Relaxed surfaces of HfTe3Po2 (Cmcm)

Miller indices refer to the conventional cell with roughly a = 4.0 Å, b = 14.2 Å, c = 14.3 Å. A slab's termination, or an adsorbate's site, needn't be the most stable one. Unless it was free, the lattice is the bulk crystal's, which may come from another functional.

A (010) slab (4 Hf, 8 Po and 12 Te atoms), relaxed in r2SCAN+rVV10:
24
Lattice="4.0298 0 0 0 14.3436 0 0 0 27.4517" pbc="T T F"
Te 0 9.378 7.484
Te 0 12.137 7.484
Te 2.015 3.586 8.781
Hf 2.015 10.758 9.137
Po 0 0.944 9.389
Po 0 6.227 9.389
Po 2.015 8.112 10.723
Po 2.015 13.404 10.723
Hf 0 3.586 10.967
Te 0 10.758 11.318
Te 2.015 2.205 12.62
Te 2.015 4.967 12.62
Te 2.015 9.377 14.832
Te 2.015 12.139 14.832
Te 0 3.586 16.134
Hf 0 10.758 16.484
Po 2.015 0.94 16.729
Po 2.015 6.232 16.729
Po 0 8.116 18.063
Po 0 13.399 18.063
Hf 2.015 3.586 18.315
Te 2.015 10.758 18.671
Te 0 2.207 19.968
Te 0 4.965 19.968

A (041) slab (6 Hf, 12 Po and 18 Te atoms), relaxed in r2SCAN+rVV10 with the first 18 atoms held:
36
Lattice="4.0298 0 0 2.0149 29.609 0 0 0 29.5236" pbc="T T F"
Te 2.015 12.987 11.735
Po 2.015 19.174 12.103
Hf 4.03 14.735 12.995
Hf 2.015 22.133 12.978
Po 4.03 17.694 13.87
Te 4.03 23.881 14.238
Po 2.015 10.412 14.342
Te 4.03 7.697 14.419
Te 2.015 1.767 14.602
Te 4.03 21.204 14.922
Te 2.015 15.274 15.105
Po 4.03 12.559 15.182
Te 4.03 28.699 15.286
Po 2.015 5.277 15.654
Hf 4.03 0.838 16.546
Hf 2.015 8.236 16.529
Po 4.03 3.796 17.421
Te 4.03 9.983 17.789
Te 2.015 29.606 7.561
Te 2.015 26.916 8.202
Hf 4.03 28.614 9.508
Po 2.015 24.373 10.832
Te 4.03 21.606 10.864
Te 2.015 15.662 11.053
Te 2.015 29.306 11.472
Po 4.03 26.514 11.681
Te 2.015 23.375 17.993
Po 4.03 26.149 17.954
Te 4.03 7.309 18.471
Te 2.015 1.378 18.671
Po 2.015 28.295 18.744
Po 4.03 21.046 19.143
Hf 4.03 23.944 20.152
Po 2.015 19.623 20.866
Te 2.015 25.607 21.47
Te 2.015 22.822 21.965

A (021) slab (4 Hf, 8 Po and 12 Te atoms), relaxed in r2SCAN+rVV10 with the first 8 atoms held:
24
Lattice="4.0298 0 0 2.0149 16.1081 0 0 0 27.7271" pbc="T T F"
Hf 4.03 4.733 11.761
Po 4.03 7.812 11.962
Te 4.03 11.467 12.214
Te 2.015 5.724 13.7
Po 2.015 0.813 14.027
Po 4.03 3.093 14.373
Te 2.015 14.29 14.701
Te 4.03 8.547 16.187
Po 2.015 13.639 7.594
Te 4.03 11.073 8.133
Po 4.03 15.821 8.141
Te 2.015 5.218 9.667
Po 2.015 8.877 9.925
Hf 2.015 11.98 10.167
Te 2.015 2.742 10.902
Te 4.03 13.99 10.905
Po 4.03 12.182 16.504
Hf 4.03 15.288 16.637
Te 4.03 1.175 17.471
Te 4.03 6.09 17.468
Hf 2.015 8.117 18.283
Po 2.015 11.126 18.551
Te 2.015 14.839 18.746
Te 4.03 8.897 20.217
